Relaxed structures: Pa-3 PdAs2(100) on P63/mmc Ru(10-10)

2 cells of PdAs2(100) on 6 of Ru(10-10), with [01-1] along [1-210]; the film is strained by +0.4% and −4.7% in the plane and +1.8% along its normal. The learned potential PET-MAD placed the film on the substrate, for up to three pairs of terminations. DFT then relaxed up to 6 Å on each side of the interface, with the rest of the substrate held and the rest of the film rigid, and the same atoms of each slab alone.

The interface (32 As, 16 Pd and 60 Ru atoms), relaxed in r2SCAN+rVV10:
108
Lattice="8.0975 0 0 0 8.5338 0 0 0 35.84" pbc="T T F"
Ru 0.001 3.196 6.79
Ru 2.7 3.196 6.79
Ru 5.399 3.196 6.79
Ru 0.001 7.463 6.79
Ru 2.7 7.463 6.79
Ru 5.399 7.463 6.79
Ru 1.352 1.063 7.452
Ru 4.051 1.063 7.452
Ru 6.75 1.063 7.452
Ru 1.352 5.33 7.452
Ru 4.051 5.33 7.452
Ru 6.75 5.33 7.452
Ru 1.349 3.199 8.975
Ru 4.048 3.199 8.975
Ru 6.747 3.199 8.975
Ru 1.349 7.466 8.975
Ru 4.048 7.466 8.975
Ru 6.747 7.466 8.975
Ru 0 1.065 9.745
Ru 2.699 1.065 9.745
Ru 5.398 1.065 9.745
Ru 0 5.332 9.745
Ru 2.699 5.332 9.745
Ru 5.398 5.332 9.745
Ru 2.698 3.2 11.329
Ru 5.397 3.2 11.329
Ru 8.097 3.2 11.329
Ru 2.698 7.466 11.329
Ru 5.397 7.466 11.329
Ru 8.097 7.466 11.329
Ru 1.347 1.071 12.082
Ru 4.052 1.07 12.096
Ru 6.753 1.072 12.099
Ru 1.343 5.332 12.082
Ru 4.049 5.338 12.094
Ru 6.746 5.338 12.097
Ru 1.34 3.199 13.65
Ru 1.337 7.466 13.634
Ru 4.064 3.206 13.674
Ru 6.737 3.209 13.685
Ru 4.052 7.473 13.675
Ru 6.751 7.471 13.683
Ru 0.013 1.086 14.449
Ru 2.697 1.067 14.406
Ru 5.418 1.068 14.438
Ru 0.008 5.343 14.447
Ru 2.683 5.339 14.415
Ru 5.389 5.343 14.44
Ru 2.687 3.231 15.904
Ru 2.669 7.472 15.931
Ru 5.409 3.22 15.961
Ru 8.086 3.191 15.96
Ru 0.045 7.495 15.95
Ru 5.408 7.475 15.963
Ru 1.386 1.049 16.722
Ru 4.075 1.096 16.68
Ru 1.349 5.32 16.721
Ru 4.032 5.321 16.722
Ru 6.714 5.346 16.739
Ru 6.74 1.065 16.801
As 3.671 7.765 18.134
As 2.99 2.775 18.247
As 7.092 7.389 18.169
As 8.044 3.875 18.323
Pd 5.111 1.859 19.102
Pd 5.098 6.021 19.118
Pd 0.937 1.753 19.234
Pd 0.944 6.078 19.23
As 3.019 4.833 19.701
As 7.007 0.625 19.888
As 6.155 3.957 19.886
As 2.013 8.173 19.894
As 4.105 1.847 21.4
As 5.035 7.054 21.405
As 0.984 2.796 21.482
As 0.019 6.118 21.513
Pd 3.04 3.968 22.152
Pd 7.079 3.979 22.228
Pd 3.035 8.231 22.186
Pd 7.061 8.244 22.215
As 1.02 0.886 22.933
As 5.981 1.847 22.894
As 5.054 5.171 22.912
As 1.962 6.095 22.901
As 3.062 2.995 24.49
As 8.073 3.958 24.505
As 7.111 7.262 24.49
As 4.024 8.225 24.505
Pd 1.034 1.824 25.232
Pd 5.076 1.822 25.232
Pd 1.027 6.089 25.232
Pd 5.082 6.091 25.232
As 6.155 3.956 25.948
As 2.106 8.223 25.948
As 7.095 0.642 25.962
As 3.046 4.909 25.962
As 1.056 2.709 27.631
As 5.105 6.976 27.631
As 4.2 1.814 27.669
As 0.151 6.081 27.669
Pd 7.106 3.924 28.207
Pd 3.099 3.978 28.214
Pd 3.058 8.191 28.207
Pd 7.148 8.245 28.214
As 1.079 0.784 29.072
As 6.163 1.811 29.056
As 5.128 5.051 29.072
As 2.114 6.078 29.056

The strained slab of Pa-3 PdAs2(100) alone (32 As and 16 Pd atoms), relaxed in r2SCAN+rVV10:
48
Lattice="8.0975 0 0 0 8.5338 0 0 0 24" pbc="T T F"
As 3.207 2.859 6.683
As 0.166 3.887 6.722
As 7.255 7.125 6.682
As 4.214 8.154 6.722
Pd 1.133 1.808 7.56
Pd 5.154 1.759 7.576
Pd 1.106 6.026 7.576
Pd 5.182 6.075 7.56
As 7.179 0.541 8.097
As 6.276 3.919 8.074
As 3.13 4.808 8.097
As 2.228 8.186 8.074
As 0.965 2.857 9.738
As 5.013 7.124 9.738
As 4.088 1.888 9.76
As 0.04 6.155 9.76
Pd 3.032 4.021 10.477
Pd 7.059 4.007 10.483
Pd 3.01 8.274 10.483
Pd 7.081 8.289 10.477
As 1.006 0.944 11.199
As 5.998 1.876 11.194
As 5.054 5.211 11.199
As 1.949 6.143 11.194
As 3.038 3.043 12.785
As 8.048 4.007 12.8
As 7.087 7.31 12.785
As 4 8.274 12.8
Pd 1.009 1.873 13.527
Pd 5.052 1.87 13.526
Pd 1.003 6.137 13.526
Pd 5.058 6.139 13.527
As 6.131 4.005 14.242
As 2.082 8.271 14.242
As 7.071 0.69 14.256
As 3.022 4.957 14.256
As 1.032 2.757 15.926
As 5.081 7.024 15.926
As 4.176 1.862 15.964
As 0.127 6.129 15.964
Pd 3.075 4.026 16.509
Pd 7.082 3.972 16.502
Pd 3.034 8.239 16.502
Pd 7.124 8.293 16.509
As 1.054 0.832 17.366
As 6.139 1.859 17.351
As 5.103 5.099 17.366
As 2.09 6.126 17.351
